Relaxed structures from a DFT study of these cases:
- interstitial H in Ta2AlC (P63/mmc)
- a neutral Al vacancy in Ta2AlC (P63/mmc)
- H trapped at a vacancy of Al in Ta2AlC (P63/mmc)
- a neutral C vacancy in Ta2AlC (P63/mmc)
- H trapped at a vacancy of C in Ta2AlC (P63/mmc)
- a neutral Ta vacancy in Ta2AlC (P63/mmc)
- H trapped at a vacancy of Ta in Ta2AlC (P63/mmc)
- H migration by the interstitial mechanism in Ta2AlC (P63/mmc)

They can include metastable forms, forms that only their symmetry keeps from distorting, and reference structures, such as a clean host or a free molecule. Many lattices were held, and may come from another functional. Learned potentials proposed many of the starting structures, and made any amorphous part.

A perfect crystal (Ta2AlC), loosely relaxed in PBEsol with the lattice free:
{"group": "P6_3/mmc", "cell": {"a": 3.07, "c": 13.861}, "sites": [["Al", "2d", "1/3", "2/3", 0.75], ["C", "2a", 0, 0, 0], ["Ta", "4f", "1/3", "2/3", 0.0898]]}

A perfect crystal (Ta2AlC), loosely relaxed in RPBE with the lattice free:
{"group": "P6_3/mmc", "cell": {"a": 3.109, "c": 14.036}, "sites": [["Al", "2d", "1/3", "2/3", 0.75], ["C", "2a", 0, 0, 0], ["Ta", "4f", "1/3", "2/3", 0.0897]]}

A perfect crystal (Ta2AlC), loosely relaxed in r2SCAN+rVV10 with the lattice free:
{"group": "P6_3/mmc", "cell": {"a": 3.074, "c": 13.918}, "sites": [["Al", "2d", "1/3", "2/3", 0.75], ["C", "2a", 0, 0, 0], ["Ta", "4f", "1/3", "2/3", 0.0904]]}

A perfect crystal (Ta2AlC), loosely relaxed in r2SCAN with the lattice free:
{"group": "P6_3/mmc", "cell": {"a": 3.078, "c": 13.936}, "sites": [["Al", "2d", "1/3", "2/3", 0.75], ["C", "2a", 0, 0, 0], ["Ta", "4f", "1/3", "2/3", 0.0903]]}

A supercell (32 Al, 32 C, 1 H and 64 Ta atoms), relaxed in r2SCAN:
129
Lattice="6.1563 10.663 0 -6.1563 10.663 0 0 0 13.9357" pbc="T T T"
C 0 0.009 0.015
C -1.532 2.663 0.015
C 1.532 2.663 0.015
C 0 5.333 0
C -1.538 7.999 -0.001
C 1.538 7.999 -0.001
C -3.077 10.663 0
C 0 10.662 -0.001
C 3.077 10.663 0
Ta 0 1.766 1.313
Ta -1.542 4.437 1.258
Ta 1.543 4.437 1.258
Ta -3.079 7.099 1.25
Ta 0 7.099 1.264
Ta 3.08 7.099 1.25
Ta -4.615 9.761 1.258
Ta -1.539 9.765 1.264
Ta 1.539 9.765 1.264
Ta 4.616 9.761 1.258
Ta -3.073 12.432 1.257
Ta 0 12.432 1.253
Ta 3.073 12.432 1.257
Ta -1.538 15.096 1.259
Ta 1.539 15.096 1.259
Ta 0 17.762 1.26
H 0 1.763 3.484
Al 0 3.79 3.485
Al -1.568 6.251 3.485
Al 1.569 6.25 3.485
Al -3.067 8.847 3.485
Al 3.068 8.847 3.485
Al 0 8.889 3.485
Al -4.413 11.437 3.485
Al 4.414 11.437 3.485
Al -1.501 11.564 3.485
Al 1.502 11.564 3.485
Al -3.083 14.214 3.485
Al 0 14.223 3.485
Al 3.083 14.214 3.485
Al -1.535 16.882 3.485
Al 1.536 16.882 3.485
Al 0 19.558 3.485
Ta 0 1.766 5.656
Ta -1.542 4.437 5.712
Ta 1.543 4.437 5.712
Ta -3.079 7.099 5.719
Ta 0 7.099 5.705
Ta 3.08 7.099 5.719
Ta -4.615 9.761 5.712
Ta -1.539 9.765 5.706
Ta 1.539 9.765 5.706
Ta 4.616 9.761 5.712
Ta -3.073 12.432 5.713
Ta 0 12.432 5.717
Ta 3.073 12.432 5.713
Ta -1.538 15.096 5.71
Ta 1.539 15.096 5.71
Ta 0 17.762 5.71
C 0 0.009 6.954
C -1.532 2.663 6.954
C 1.532 2.663 6.954
C 0 5.333 6.969
C -1.538 7.999 6.971
C 1.538 7.999 6.971
C -3.077 10.663 6.97
C 0 10.662 6.971
C 3.077 10.663 6.97
C -1.538 13.331 6.975
C 1.538 13.331 6.975
C -3.076 15.995 6.975
C 0 15.995 6.971
C 3.076 15.995 6.975
C -1.537 18.659 6.975
C 1.538 18.659 6.975
Ta 0 3.56 8.219
Ta -1.537 6.23 8.232
Ta 1.538 6.23 8.232
Ta -3.077 8.898 8.232
Ta 0 8.896 8.23
Ta 3.078 8.898 8.232
Ta -4.622 11.565 8.218
Ta -1.54 11.562 8.232
Ta 1.54 11.562 8.232
Ta 4.622 11.565 8.218
Ta -3.082 14.226 8.229
Ta 0 14.228 8.232
Ta 3.083 14.226 8.229
Ta -1.538 16.893 8.232
Ta 1.539 16.893 8.232
Ta 0 19.564 8.228
Al 0 1.778 10.453
Al -1.531 4.439 10.453
Al 1.531 4.439 10.453
Al -3.077 7.109 10.453
Al 0 7.11 10.453
Al 3.077 7.109 10.453
Al -4.617 9.783 10.453
Al -1.537 9.774 10.453
Al 1.538 9.774 10.453
Al 4.618 9.783 10.453
Al -3.086 12.436 10.453
Al 0 12.44 10.453
Al 3.087 12.436 10.453
Al -1.544 15.102 10.453
Al 1.545 15.102 10.453
Al 0 17.779 10.453
Ta 0 3.56 12.687
Ta -1.537 6.23 12.674
Ta 1.538 6.23 12.674
Ta -3.077 8.898 12.673
Ta 0 8.896 12.675
Ta 3.078 8.898 12.674
Ta -4.621 11.565 12.688
Ta -1.54 11.562 12.673
Ta 1.54 11.562 12.673
Ta 4.622 11.565 12.688
Ta -3.082 14.226 12.676
Ta 0 14.228 12.673
Ta 3.082 14.226 12.676
Ta -1.538 16.893 12.673
Ta 1.539 16.893 12.673
Ta 0 19.564 12.678
C -1.538 13.331 13.93
C 1.538 13.331 13.93
C -3.076 15.995 13.93
C 0 15.995 13.934
C 3.076 15.995 13.93
C -1.537 18.659 13.93
C 1.538 18.659 13.93

A supercell (32 Al, 32 C, 1 H and 64 Ta atoms), relaxed in r2SCAN:
129
Lattice="6.1563 10.663 0 -6.1563 10.663 0 0 0 13.9357" pbc="T T T"
C -1.539 2.664 -0.001
C -3.078 5.331 0.002
C 0.001 5.336 0.011
C -4.619 7.998 -0.001
C -1.535 7.995 0.011
C 1.536 7.995 0.011
C -3.079 10.665 -0.001
C 0.001 10.664 0.002
C 3.08 10.665 -0.001
C -4.616 13.327 -0.001
C -3.077 15.994 0.002
C -1.537 18.661 -0.001
Ta 0 1.766 1.256
Ta -1.541 4.432 1.263
Ta 1.542 4.432 1.263
Ta -3.08 7.097 1.263
Ta 0 7.098 1.268
Ta 3.081 7.097 1.263
Ta -4.618 9.765 1.257
Ta -1.538 9.767 1.263
Ta 1.539 9.767 1.263
Ta 4.619 9.765 1.257
Ta -3.077 12.431 1.258
Ta 0.001 12.432 1.258
Ta 3.078 12.431 1.258
Ta -1.537 15.095 1.258
Ta 1.538 15.095 1.258
Ta 0.001 17.761 1.258
Al 0.001 3.557 3.482
Al -1.544 6.218 3.486
Al 1.545 6.218 3.486
Al -3.076 8.886 3.482
Al 0 8.892 3.486
Al 3.077 8.886 3.482
Al -4.615 11.553 3.48
Al -1.538 11.555 3.483
Al 1.539 11.555 3.483
Al 4.616 11.553 3.48
Al -3.074 14.218 3.483
Al 0.001 14.22 3.483
Al 3.075 14.218 3.483
Al -1.536 16.882 3.483
Al 1.537 16.882 3.483
Al 0.001 19.547 3.48
Ta 0.001 1.771 5.701
Ta -1.541 4.432 5.708
Ta 1.542 4.432 5.708
Ta -3.08 7.098 5.707
Ta 0.001 7.101 5.703
Ta 3.081 7.098 5.707
Ta -4.614 9.76 5.698
Ta -1.539 9.767 5.707
Ta 1.54 9.767 5.707
Ta 4.614 9.76 5.698
Ta -3.079 12.43 5.707
Ta 0.001 12.433 5.708
Ta 3.08 12.43 5.707
Ta -1.536 15.096 5.708
Ta 1.538 15.096 5.708
Ta 0 17.763 5.706
C -6.156 10.661 6.928
C -1.537 2.663 6.967
C 1.538 2.663 6.967
C -3.077 5.331 6.968
C 0.001 5.333 6.962
C 3.079 5.331 6.968
C -4.618 8.001 6.967
C -1.537 7.997 6.963
C 1.538 7.996 6.962
C 4.62 8.001 6.967
C -3.081 10.665 6.966
C 0.001 10.664 6.967
C 3.082 10.665 6.966
C -1.539 13.329 6.969
C 1.54 13.329 6.969
C 0.001 15.996 6.97
Ta 0.001 3.559 8.22
Ta -1.537 6.231 8.223
Ta 1.538 6.231 8.223
Ta -3.08 8.899 8.22
Ta 0.001 8.896 8.225
Ta 3.081 8.899 8.22
Ta -4.625 11.555 8.239
Ta -1.543 11.561 8.226
Ta 1.544 11.56 8.226
Ta 4.626 11.554 8.239
Ta -3.081 14.224 8.226
Ta 0.001 14.228 8.227
Ta 3.082 14.224 8.226
Ta -1.538 16.898 8.225
Ta 1.539 16.898 8.225
Ta 0 19.572 8.239
H -0.001 0.022 9.319
Al 0.001 12.437 10.448
Al -1.54 15.106 10.449
Al 1.541 15.106 10.449
Al 0 1.88 10.479
Al -1.539 4.453 10.452
Al 1.541 4.454 10.452
Al -3.067 7.103 10.452
Al 0.001 7.108 10.452
Al 3.069 7.103 10.452
Al -4.532 9.722 10.477
Al 4.533 9.722 10.477
Al -1.529 9.77 10.452
Al 1.53 9.77 10.452
Al -3.07 12.441 10.452
Al 3.071 12.441 10.452
Al 0.001 17.763 10.453
Ta 0.001 3.576 12.69
Ta -1.538 6.231 12.681
Ta 1.539 6.231 12.681
Ta -3.068 8.89 12.69
Ta 0 8.896 12.68
Ta 3.069 8.89 12.69
Ta -4.619 11.56 12.665
Ta -1.539 11.56 12.674
Ta 1.54 11.56 12.674
Ta 4.62 11.56 12.666
Ta -3.079 14.228 12.674
Ta 0.001 14.228 12.67
Ta 3.08 14.228 12.674
Ta -1.54 16.895 12.673
Ta 1.541 16.895 12.673
Ta 0 19.562 12.665
C 0.001 0 13.93
C -1.539 13.329 13.932
C 1.54 13.329 13.932
C 0.001 15.995 13.931

A supercell (32 Al, 32 C, 1 H and 64 Ta atoms), relaxed in r2SCAN:
129
Lattice="6.1563 10.663 0 -6.1563 10.663 0 0 0 13.9357" pbc="T T T"
C 0 0 0.011
C -1.539 2.667 0.012
C 1.539 2.667 0.012
C -3.078 5.332 0.001
C 0 5.342 0.015
C 3.078 5.332 0.001
C -4.617 7.997 0.001
C -1.538 7.997 0.003
C 1.539 7.997 0.003
C 4.617 7.997 0.002
C -3.069 10.657 0.015
C 0 10.663 0.003
C 3.069 10.657 0.016
C -1.539 13.33 0.002
C 1.539 13.33 0.002
C 0 15.995 -0.001
Ta 0.001 1.765 1.274
Ta -1.543 4.434 1.266
Ta 1.543 4.434 1.266
Ta -3.08 7.099 1.262
Ta 0 7.1 1.261
Ta 3.08 7.099 1.262
Ta -4.617 9.76 1.267
Ta -1.538 9.764 1.263
Ta 1.538 9.765 1.263
Ta 4.618 9.76 1.268
Ta -3.075 12.432 1.266
Ta 0 12.433 1.262
Ta 3.075 12.432 1.266
Ta -1.538 15.098 1.26
Ta 1.538 15.098 1.26
Ta 0 17.761 1.26
Al 0 3.559 3.484
Al -1.541 6.224 3.484
Al 1.541 6.224 3.484
Al -3.076 8.883 3.484
Al 0 8.888 3.486
Al 3.076 8.883 3.484
Al -4.613 11.549 3.484
Al 4.613 11.55 3.484
Al -1.536 11.552 3.484
Al 1.536 11.552 3.484
Al -3.073 14.221 3.485
Al 0 14.22 3.485
Al 3.073 14.221 3.485
Al -1.537 16.884 3.485
Al 1.537 16.884 3.485
Al 0 19.544 3.485
Ta 0 1.767 5.7
Ta -1.541 4.436 5.703
Ta 1.541 4.436 5.703
Ta -3.078 7.099 5.707
Ta 0 7.101 5.705
Ta 3.079 7.099 5.707
Ta -4.616 9.761 5.703
Ta -1.537 9.764 5.705
Ta 1.538 9.764 5.705
Ta 4.616 9.761 5.703
Ta -3.075 12.431 5.703
Ta 0 12.431 5.707
Ta 3.075 12.431 5.703
Ta -1.538 15.097 5.709
Ta 1.538 15.097 5.709
Ta 0 17.761 5.709
C 0 -0.001 6.959
C -1.54 2.667 6.958
C 1.54 2.667 6.958
C -3.078 5.332 6.967
C 0 5.337 6.96
C 3.079 5.332 6.967
C -4.617 7.997 6.968
C -1.539 7.998 6.966
C 1.539 7.998 6.966
C 4.617 7.997 6.968
C -3.074 10.661 6.96
C 0 10.663 6.966
C 3.074 10.661 6.96
C -1.538 13.33 6.967
C 1.539 13.33 6.967
C 0 15.995 6.97
Ta 0 3.573 8.21
Ta -1.538 6.231 8.226
Ta 1.539 6.231 8.226
Ta -3.077 8.896 8.227
Ta 0 8.897 8.226
Ta 3.078 8.896 8.226
Ta -4.61 11.558 8.211
Ta -1.538 11.562 8.227
Ta 1.539 11.562 8.227
Ta 4.61 11.558 8.211
Ta -3.078 14.228 8.225
Ta 0 14.227 8.23
Ta 3.079 14.227 8.225
Ta -1.539 16.893 8.23
Ta 1.54 16.893 8.23
Ta 0 19.559 8.225
Al 0 1.78 10.301
Al -1.543 4.449 10.45
Al 1.543 4.449 10.45
Al -4.614 9.765 10.45
Al 4.614 9.765 10.45
Al -3.076 7.109 10.453
Al 0 7.113 10.452
Al 3.076 7.109 10.453
Al -1.535 9.774 10.452
Al 1.535 9.774 10.452
Al -3.069 12.441 10.45
Al 0 12.438 10.453
Al 3.07 12.441 10.451
Al -1.538 15.104 10.453
Al 1.538 15.105 10.453
Al 0 17.77 10.453
H 0 1.776 12.015
Ta 0 3.589 12.691
Ta -1.538 6.229 12.678
Ta 1.539 6.229 12.678
Ta -3.077 8.896 12.678
Ta 0 8.896 12.679
Ta 3.077 8.896 12.679
Ta -4.593 11.549 12.692
Ta 4.593 11.549 12.692
Ta -1.538 11.562 12.677
Ta 1.538 11.562 12.678
Ta -3.08 14.226 12.679
Ta 0 14.227 12.677
Ta 3.08 14.225 12.679
Ta -1.539 16.893 12.676
Ta 1.539 16.894 12.677
Ta 0 19.561 12.681

A supercell (31 Al, 32 C and 64 Ta atoms), relaxed in r2SCAN:
127
Lattice="6.1563 10.663 0 -6.1563 10.663 0 0 0 13.9357" pbc="T T T"
C -0.001 0.012 0.013
C -3.066 5.323 0.016
C 3.065 5.323 0.016
C -4.616 7.997 0.003
C -1.541 7.996 0.004
C 1.54 7.996 0.003
C 4.615 7.997 0.003
C -3.08 10.661 0.005
C -0.001 10.663 0.003
C 3.079 10.661 0.004
C -1.54 13.329 0.006
C 1.539 13.329 0.005
C -0.001 15.991 0.006
Ta -0.001 1.774 1.254
Ta -1.531 4.432 1.253
Ta 1.53 4.431 1.253
Ta -3.081 7.105 1.266
Ta 0 7.097 1.263
Ta 3.08 7.105 1.266
Ta -4.616 9.76 1.267
Ta -1.54 9.765 1.263
Ta 1.539 9.765 1.262
Ta 4.615 9.76 1.267
Ta -3.084 12.434 1.264
Ta 0 12.431 1.261
Ta 3.083 12.433 1.264
Ta -1.535 15.099 1.263
Ta 1.534 15.099 1.264
Ta 0 17.764 1.26
Al -1.512 6.142 3.484
Al 1.511 6.142 3.484
Al -3.074 8.887 3.484
Al 0 8.863 3.484
Al 3.073 8.887 3.484
Al -4.677 11.611 3.484
Al -1.557 11.558 3.484
Al 1.557 11.557 3.484
Al 4.675 11.612 3.484
Al -3.163 14.232 3.484
Al 0 14.212 3.484
Al 3.162 14.231 3.484
Al -1.545 16.881 3.484
Al 1.544 16.881 3.484
Al -0.001 19.555 3.484
Ta 0 1.774 5.714
Ta -1.531 4.432 5.715
Ta 1.53 4.432 5.715
Ta -3.081 7.105 5.702
Ta -0.001 7.097 5.705
Ta 3.08 7.105 5.702
Ta -4.616 9.76 5.701
Ta -1.54 9.765 5.705
Ta 1.539 9.765 5.706
Ta 4.615 9.76 5.701
Ta -3.085 12.433 5.704
Ta 0 12.431 5.707
Ta 3.083 12.433 5.704
Ta -1.535 15.099 5.705
Ta 1.534 15.099 5.704
Ta 0 17.765 5.707
C -0.001 0.013 6.955
C -3.066 5.323 6.952
C -0.001 5.336 6.973
C 3.065 5.323 6.952
C -4.616 7.997 6.965
C -1.541 7.996 6.965
C 1.539 7.996 6.965
C 4.615 7.997 6.966
C -3.08 10.661 6.963
C -0.001 10.663 6.966
C 3.079 10.661 6.964
C -4.613 13.326 6.972
C -1.54 13.329 6.963
C 1.539 13.329 6.963
C 4.613 13.326 6.972
C -0.001 15.991 6.963
Ta -0.001 3.559 8.228
Ta -1.54 6.228 8.225
Ta 1.539 6.228 8.226
Ta -3.08 8.893 8.226
Ta -0.001 8.894 8.224
Ta 3.079 8.893 8.226
Ta -4.617 11.558 8.229
Ta -1.541 11.559 8.225
Ta 1.539 11.559 8.225
Ta 4.616 11.558 8.229
Ta -3.077 14.222 8.227
Ta 0 14.223 8.226
Ta 3.076 14.222 8.227
Ta -1.541 16.887 8.223
Ta 1.54 16.887 8.222
Ta 0 19.559 8.225
Al 0 1.775 10.452
Al -1.541 4.438 10.452
Al 1.54 4.438 10.452
Al -3.086 7.108 10.452
Al -0.001 7.11 10.452
Al 3.085 7.108 10.452
Al -4.622 9.775 10.452
Al -1.542 9.777 10.452
Al 1.54 9.777 10.452
Al 4.621 9.775 10.452
Al -3.078 12.44 10.452
Al -0.001 12.442 10.452
Al 3.077 12.44 10.452
Al -1.537 15.106 10.452
Al 1.536 15.106 10.452
Al 0 17.771 10.452
Ta 0 3.56 12.676
Ta -1.54 6.228 12.679
Ta 1.539 6.227 12.678
Ta -3.08 8.893 12.677
Ta -0.001 8.894 12.68
Ta 3.079 8.893 12.677
Ta -4.616 11.558 12.675
Ta -1.54 11.559 12.679
Ta 1.539 11.559 12.678
Ta 4.615 11.558 12.675
Ta -3.077 14.222 12.677
Ta 0 14.223 12.678
Ta 3.076 14.222 12.677
Ta -1.541 16.887 12.681
Ta 1.54 16.887 12.681
Ta 0 19.559 12.678
C 0 5.335 13.931
C -4.613 13.325 13.932
C 4.613 13.325 13.932

A supercell (31 Al, 32 C, 1 H and 64 Ta atoms), relaxed in r2SCAN:
128
Lattice="6.1563 10.663 0 -6.1563 10.663 0 0 0 13.9357" pbc="T T T"
C -1.539 2.665 0.01
C 1.539 2.665 0.01
C 0 5.331 0.01
C -4.616 7.997 0.003
C -1.54 7.996 0.002
C 1.54 7.996 0.002
C 4.615 7.997 0.003
C -3.08 10.662 0.003
C 0 10.663 0.001
C 3.079 10.662 0.003
C -1.54 13.329 0.004
C 1.539 13.329 0.004
C -3.074 15.997 -0.001
C 0 15.992 0.004
C 3.073 15.997 0
C 0 21.319 0
Ta 0 1.758 1.272
Ta -1.546 4.439 1.27
Ta 1.546 4.438 1.27
Ta -3.078 7.1 1.263
Ta 0 7.101 1.264
Ta 3.077 7.1 1.263
Ta -4.618 9.766 1.264
Ta -1.539 9.766 1.26
Ta 1.538 9.766 1.26
Ta 4.617 9.766 1.264
Ta -3.08 12.431 1.265
Ta -0.001 12.431 1.259
Ta 3.079 12.431 1.265
Ta -1.541 15.098 1.261
Ta 1.54 15.098 1.261
Ta 0 17.764 1.26
H 0 3.554 2.185
Al -1.525 6.161 3.49
Al 1.525 6.161 3.49
Al -3.075 8.888 3.483
Al 0 8.872 3.484
Al 3.074 8.888 3.483
Al -4.663 11.591 3.49
Al -1.551 11.555 3.484
Al 1.55 11.556 3.484
Al 4.663 11.591 3.489
Al -3.139 14.234 3.49
Al 0 14.214 3.482
Al 3.138 14.234 3.489
Al -1.542 16.883 3.484
Al 1.541 16.882 3.484
Al 0 19.552 3.485
Ta 0 1.773 5.714
Ta -1.532 4.433 5.715
Ta 1.532 4.433 5.715
Ta -3.082 7.106 5.704
Ta 0 7.095 5.701
Ta 3.081 7.106 5.705
Ta -4.615 9.759 5.704
Ta -1.54 9.765 5.707
Ta 1.54 9.765 5.707
Ta 4.615 9.759 5.704
Ta -3.085 12.434 5.701
Ta 0 12.432 5.709
Ta 3.084 12.434 5.701
Ta -1.534 15.1 5.707
Ta 1.533 15.099 5.707
Ta 0 17.764 5.709
C 0 0.013 6.955
C -3.066 5.324 6.953
C 0 5.335 6.972
C 3.065 5.324 6.954
C -4.616 7.997 6.969
C -1.54 7.997 6.965
C 1.539 7.997 6.965
C 4.615 7.997 6.969
C -3.08 10.663 6.965
C 0 10.664 6.967
C 3.079 10.663 6.965
C -4.614 13.326 6.97
C -1.54 13.329 6.964
C 1.539 13.329 6.964
C 4.613 13.326 6.97
C 0 15.992 6.967
Ta 0 3.56 8.226
Ta -1.539 6.228 8.225
Ta 1.538 6.228 8.225
Ta -3.079 8.894 8.229
Ta 0 8.895 8.224
Ta 3.079 8.894 8.229
Ta -4.616 11.56 8.229
Ta -1.541 11.56 8.226
Ta 1.54 11.56 8.226
Ta 4.616 11.56 8.229
Ta -3.078 14.223 8.227
Ta 0 14.224 8.229
Ta 3.077 14.223 8.227
Ta -1.542 16.888 8.225
Ta 1.541 16.888 8.225
Ta 0 19.561 8.227
Al 0 17.77 10.448
Al -0.001 1.777 10.454
Al -1.539 4.439 10.454
Al 1.538 4.439 10.454
Al -3.08 7.107 10.454
Al 0 7.11 10.453
Al 3.08 7.107 10.454
Al -4.62 9.778 10.453
Al -1.54 9.777 10.451
Al 1.539 9.777 10.451
Al 4.62 9.778 10.453
Al -3.08 12.441 10.453
Al -0.001 12.44 10.452
Al 3.079 12.441 10.453
Al -1.541 15.104 10.454
Al 1.54 15.104 10.454
Ta 0 3.563 12.679
Ta -1.536 6.227 12.679
Ta 1.536 6.227 12.679
Ta -3.077 8.894 12.676
Ta 0 8.893 12.677
Ta 3.077 8.894 12.676
Ta -4.617 11.562 12.679
Ta -1.541 11.56 12.677
Ta 1.54 11.56 12.677
Ta 4.617 11.562 12.679
Ta -3.082 14.223 12.68
Ta 0 14.223 12.678
Ta 3.081 14.223 12.68
Ta -1.542 16.889 12.68
Ta 1.541 16.889 12.68
Ta 0 19.559 12.679

A supercell (32 Al, 31 C and 64 Ta atoms), relaxed in r2SCAN:
127
Lattice="6.1563 10.663 0 -6.1563 10.663 0 0 0 13.9357" pbc="T T T"
C -1.542 2.67 0
C 1.542 2.67 -0.001
C -3.078 5.332 0
C 3.078 5.332 0
C -4.614 7.994 -0.001
C -1.537 7.997 0
C 1.537 7.997 0.001
C 4.614 7.994 -0.001
C -3.071 10.664 -0.001
C 0 10.664 0
C 3.072 10.663 -0.001
C -1.537 13.33 0
C 1.537 13.33 0
C 0 15.993 0.002
Ta -3.092 12.427 1.249
Ta 3.092 12.427 1.249
Ta 0 17.783 1.245
Ta 0 1.743 1.254
Ta -1.534 4.436 1.265
Ta 1.534 4.436 1.265
Ta -3.075 7.104 1.262
Ta 0 7.101 1.264
Ta 3.075 7.104 1.262
Ta -4.638 9.785 1.251
Ta -1.541 9.766 1.261
Ta 1.541 9.766 1.261
Ta 4.636 9.784 1.252
Ta 0 12.435 1.259
Ta -1.54 15.099 1.259
Ta 1.541 15.099 1.259
Al 0 3.511 3.468
Al -1.534 6.219 3.481
Al 1.534 6.219 3.482
Al -3.113 8.906 3.47
Al 0 8.878 3.482
Al 3.113 8.905 3.47
Al -4.623 11.55 3.49
Al 4.624 11.55 3.49
Al -1.547 11.556 3.481
Al 1.547 11.556 3.481
Al -3.082 14.21 3.481
Al 0 14.22 3.482
Al 3.083 14.209 3.481
Al -1.534 16.889 3.482
Al 1.534 16.889 3.482
Al 0 19.557 3.489
Ta 0 1.769 5.708
Ta -1.539 4.434 5.703
Ta 1.539 4.434 5.703
Ta -3.079 7.101 5.703
Ta 0 7.1 5.71
Ta 3.079 7.101 5.703
Ta -4.617 9.766 5.709
Ta -1.54 9.767 5.704
Ta 1.54 9.767 5.704
Ta 4.617 9.766 5.709
Ta -3.075 12.435 5.712
Ta 0 12.431 5.707
Ta 3.075 12.435 5.712
Ta -1.54 15.098 5.706
Ta 1.54 15.098 5.706
Ta 0 17.761 5.712
C 0 0 6.969
C -1.539 2.668 6.968
C 1.54 2.667 6.968
C -3.078 5.332 6.967
C 0 5.332 6.966
C 3.078 5.332 6.967
C -4.617 7.996 6.968
C -1.539 7.998 6.965
C 1.539 7.998 6.965
C 4.617 7.996 6.968
C -3.077 10.664 6.968
C 0 10.663 6.967
C 3.077 10.664 6.968
C -1.539 13.329 6.97
C 1.539 13.329 6.97
C 0 15.995 6.968
Ta 0 3.567 8.223
Ta -1.54 6.229 8.229
Ta 1.54 6.229 8.228
Ta -3.075 8.891 8.223
Ta 0 8.896 8.227
Ta 3.075 8.891 8.223
Ta -4.616 11.561 8.228
Ta -1.539 11.56 8.231
Ta 1.54 11.56 8.231
Ta 4.616 11.561 8.228
Ta -3.079 14.226 8.231
Ta 0 14.227 8.224
Ta 3.079 14.226 8.231
Ta -1.539 16.892 8.231
Ta 1.539 16.892 8.231
Ta 0 19.558 8.229
Al 0 1.773 10.446
Al -4.622 9.776 10.444
Al 4.622 9.776 10.444
Al -1.534 4.439 10.454
Al 1.535 4.439 10.454
Al -3.082 7.116 10.454
Al 0 7.107 10.453
Al 3.082 7.116 10.454
Al -1.545 9.771 10.454
Al 1.546 9.771 10.454
Al -3.11 12.424 10.464
Al 3.111 12.423 10.465
Al 0 12.45 10.453
Al -1.533 15.108 10.454
Al 1.534 15.108 10.454
Al 0 17.812 10.466
Ta 0 3.545 12.69
Ta -1.54 6.228 12.677
Ta 1.541 6.228 12.677
Ta -3.091 8.899 12.686
Ta 0 8.892 12.677
Ta 3.091 8.899 12.686
Ta -4.635 11.543 12.68
Ta 4.638 11.542 12.682
Ta -1.54 11.561 12.674
Ta 1.541 11.561 12.675
Ta -3.075 14.223 12.674
Ta 0 14.226 12.672
Ta 3.075 14.223 12.674
Ta -1.534 16.89 12.67
Ta 1.534 16.89 12.67
Ta 0 19.583 12.68
C 0 5.334 13.934

A supercell (32 Al, 31 C, 1 H and 64 Ta atoms), relaxed in r2SCAN:
128
Lattice="6.1563 10.663 0 -6.1563 10.663 0 0 0 13.9357" pbc="T T T"
C -1.542 7.994 -0.001
C 1.532 7.994 -0.001
Ta -3.092 12.428 1.249
Ta 3.083 12.428 1.248
Ta -0.005 17.775 1.244
Ta -0.004 1.758 1.256
Ta -1.54 4.437 1.264
Ta 1.53 4.437 1.264
Ta -3.077 7.099 1.261
Ta -0.005 7.098 1.263
Ta 3.068 7.099 1.261
Ta -4.631 9.777 1.252
Ta -1.543 9.763 1.26
Ta 1.534 9.763 1.26
Ta 4.621 9.777 1.252
Ta -0.005 12.431 1.256
Ta -1.545 15.097 1.257
Ta 1.536 15.097 1.257
Al -0.005 3.522 3.469
Al -1.538 6.216 3.482
Al 1.528 6.217 3.482
Al -3.109 8.898 3.471
Al -0.004 8.874 3.482
Al 3.099 8.898 3.471
Al -4.628 11.551 3.485
Al -1.549 11.554 3.479
Al 1.54 11.553 3.479
Al 4.618 11.55 3.485
Al -3.086 14.211 3.479
Al -0.005 14.217 3.48
Al 3.077 14.21 3.479
Al -1.541 16.884 3.479
Al 1.532 16.884 3.479
Al -0.005 19.553 3.484
Ta -0.005 1.766 5.704
Ta -1.544 4.431 5.702
Ta 1.534 4.431 5.702
Ta -3.084 7.098 5.701
Ta -0.005 7.098 5.708
Ta 3.074 7.098 5.702
Ta -4.622 9.764 5.704
Ta -1.545 9.764 5.703
Ta 1.535 9.764 5.703
Ta 4.612 9.764 5.704
Ta -3.081 12.432 5.709
Ta -0.005 12.428 5.705
Ta 3.072 12.432 5.709
Ta -1.544 15.096 5.704
Ta 1.535 15.095 5.704
Ta -0.005 17.759 5.707
C 1.535 2.664 6.966
C -0.005 5.329 6.965
C 3.074 5.33 6.965
C -1.544 7.995 6.964
C 1.534 7.995 6.964
C 4.612 7.995 6.965
C -3.082 10.661 6.965
C -0.005 10.661 6.965
C 3.073 10.661 6.965
C 6.152 10.661 6.965
C -1.544 13.327 6.966
C 1.534 13.327 6.967
C 4.613 13.328 6.966
C -0.005 15.993 6.966
C 3.074 15.993 6.965
C 1.535 18.658 6.964
Ta -0.005 3.563 8.223
Ta -1.544 6.227 8.227
Ta 1.535 6.227 8.227
Ta -3.081 8.89 8.222
Ta -0.005 8.894 8.226
Ta 3.072 8.89 8.222
Ta -4.622 11.559 8.226
Ta -1.545 11.558 8.228
Ta 1.535 11.558 8.228
Ta 4.613 11.559 8.227
Ta -3.083 14.224 8.229
Ta -0.005 14.225 8.222
Ta 3.074 14.224 8.229
Ta -1.544 16.891 8.228
Ta 1.534 16.891 8.228
Ta -0.005 19.556 8.226
Al -0.004 1.77 10.446
Al -4.627 9.772 10.445
Al 4.618 9.772 10.445
Al -0.005 12.448 10.448
Al -1.538 15.106 10.449
Al 1.528 15.106 10.449
Al -1.541 4.439 10.451
Al 1.532 4.438 10.451
Al -3.086 7.112 10.452
Al -0.005 7.106 10.45
Al 3.077 7.111 10.452
Al -1.549 9.769 10.451
Al 1.54 9.769 10.451
Al -3.108 12.425 10.46
Al 3.099 12.424 10.46
Al -0.005 17.8 10.462
Ta -0.004 3.547 12.686
Ta -1.545 6.226 12.673
Ta 1.536 6.226 12.673
Ta -3.092 8.895 12.682
Ta -0.005 8.891 12.675
Ta 3.082 8.894 12.682
Ta -4.63 11.546 12.678
Ta 4.622 11.544 12.678
Ta -1.543 11.559 12.671
Ta 1.534 11.559 12.671
Ta -3.077 14.224 12.67
Ta -0.005 14.224 12.668
Ta 3.068 14.223 12.67
Ta -1.54 16.886 12.666
Ta 1.53 16.886 12.666
Ta -0.005 19.565 12.674
C 1.537 2.667 13.933
C -0.005 5.332 13.932
C 3.074 5.33 13.933
C 4.61 7.992 13.934
C -3.077 10.661 13.933
C -0.005 10.661 13.933
C 3.067 10.661 13.933
H 6.15 10.666 13.921
C -1.542 13.329 13.932
C 1.533 13.328 13.932
C 4.611 13.33 13.932
C -0.005 15.991 13.934
C 3.074 15.993 13.933
C 1.536 18.656 13.934
